Relaxed crystal structures

CaP2O6 (C2/c), relaxed in r2SCAN:
{"group": "C2/c", "cell": {"a": 12.753, "b": 8.772, "c": 10.699, "beta": 120.22}, "sites": [["Ca", "4e", 0, 0.4649, 0.25], ["Ca", "4d", 0.25, 0.25, 0.5], ["P", "8f", 0.0028, 0.2267, 0.9744], ["P", "8f", 0.188, 0.0059, 0.1848], ["O", "8f", 0.957, 0.2564, 0.0772], ["O", "8f", 0.039, 0.358, 0.9188], ["O", "8f", 0.1127, 0.1081, 0.0433], ["O", "8f", 0.0965, 0.8691, 0.1622], ["O", "8f", 0.2906, 0.941, 0.1703], ["O", "8f", 0.2165, 0.088, 0.3181]]}

CaP2O6 (P43212), no spin, relaxed in r2SCAN:
{"group": "P4_32_12", "cell": {"a": 8.163, "c": 7.774}, "sites": [["Ca", "4a", 0.0319, 0.0319, 0], ["P", "8b", 0.3428, 0.0822, 0.2995], ["O", "8b", 0.4063, 0.0841, 0.4928], ["O", "8b", 0.1601, 0.0689, 0.2995], ["O", "8b", 0.4188, 0.2179, 0.2001]]}

CaP2O6 (P41212), no spin, relaxed in r2SCAN:
{"group": "P4_12_12", "cell": {"a": 8.163, "c": 7.776}, "sites": [["Ca", "4a", 0.0318, 0.0318, 0], ["P", "8b", 0.0823, 0.3428, 0.2995], ["O", "8b", 0.069, 0.1601, 0.2995], ["O", "8b", 0.0812, 0.718, 0.4501], ["O", "8b", 0.0841, 0.4064, 0.4926]]}

CaP2O6 (I41cd), no spin, relaxed in r2SCAN:
{"group": "I4_1cd", "cell": {"a": 11.3, "c": 8.121}, "sites": [["Ca", "8a", 0, 0, 0.04], ["P", "16b", 0.1357, 0.2112, 0.3035], ["O", "16b", 0.1685, 0.2346, 0.4921], ["O", "16b", 0.0544, 0.1069, 0.2979], ["O", "16b", 0.0987, 0.3233, 0.2241]]}

CaSO4 (I222), relaxed in r2SCAN:
{"group": "I222", "cell": {"a": 6.999, "b": 19.163, "c": 6.259}, "sites": [["Ca", "2a", 0, 0, 0], ["S", "2c", 0, 0, 0.5], ["O", "8k", 0.8779, 0.0426, 0.3579], ["Ca", "8k", 0.7527, 0.1593, 0.3416], ["S", "8k", 0.7516, 0.1578, 0.8403], ["O", "8k", 0.9161, 0.166, 0.6952], ["O", "8k", 0.5821, 0.1499, 0.7003], ["O", "8k", 0.7342, 0.22, 0.9798], ["O", "8k", 0.775, 0.0967, 0.9812]]}

CaSO4 (I222), relaxed in PBE0:
{"group": "I222", "cell": {"a": 7.014, "b": 19.232, "c": 6.29}, "sites": [["Ca", "2a", 0, 0, 0], ["S", "2c", 0, 0, 0.5], ["O", "8k", 0.8789, 0.0423, 0.3591], ["Ca", "8k", 0.7536, 0.159, 0.3404], ["S", "8k", 0.7512, 0.1576, 0.8388], ["O", "8k", 0.9141, 0.1654, 0.694], ["O", "8k", 0.5822, 0.1495, 0.7012], ["O", "8k", 0.7345, 0.2195, 0.9758], ["O", "8k", 0.7755, 0.0972, 0.9796]]}

CaP2O6 (Pbca), no spin, relaxed in r2SCAN:
{"group": "Pbca", "cell": {"a": 10.264, "b": 13.313, "c": 7.796}, "sites": [["Ca", "8c", 0.2485, -0.0001, 0.6245], ["P", "8c", 0.037, 0.1404, 0.3256], ["P", "8c", 0.0429, 0.1413, 0.9266], ["O", "8c", 0.0781, 0.1381, 0.1269], ["O", "8c", 0.0896, 0.2485, 0.3789], ["O", "8c", 0.1288, 0.0648, 0.4001], ["O", "8c", 0.895, 0.1316, 0.3502], ["O", "8c", 0.1417, 0.0699, 0.855], ["O", "8c", -0.0969, 0.1244, 0.8937]]}

CaSO4 (Ama2), no spin, relaxed in r2SCAN:
{"group": "Ama2", "cell": {"a": 7.959, "b": 7.62, "c": 5.006}, "sites": [["Ca", "4a", 0, 0, 0.968], ["S", "4b", 0.25, 0.3859, 0.0295], ["O", "8c", 0.0953, 0.2878, 0.097], ["O", "4b", 0.25, 0.5455, 0.1999], ["O", "4b", 0.25, 0.4333, 0.7428]]}
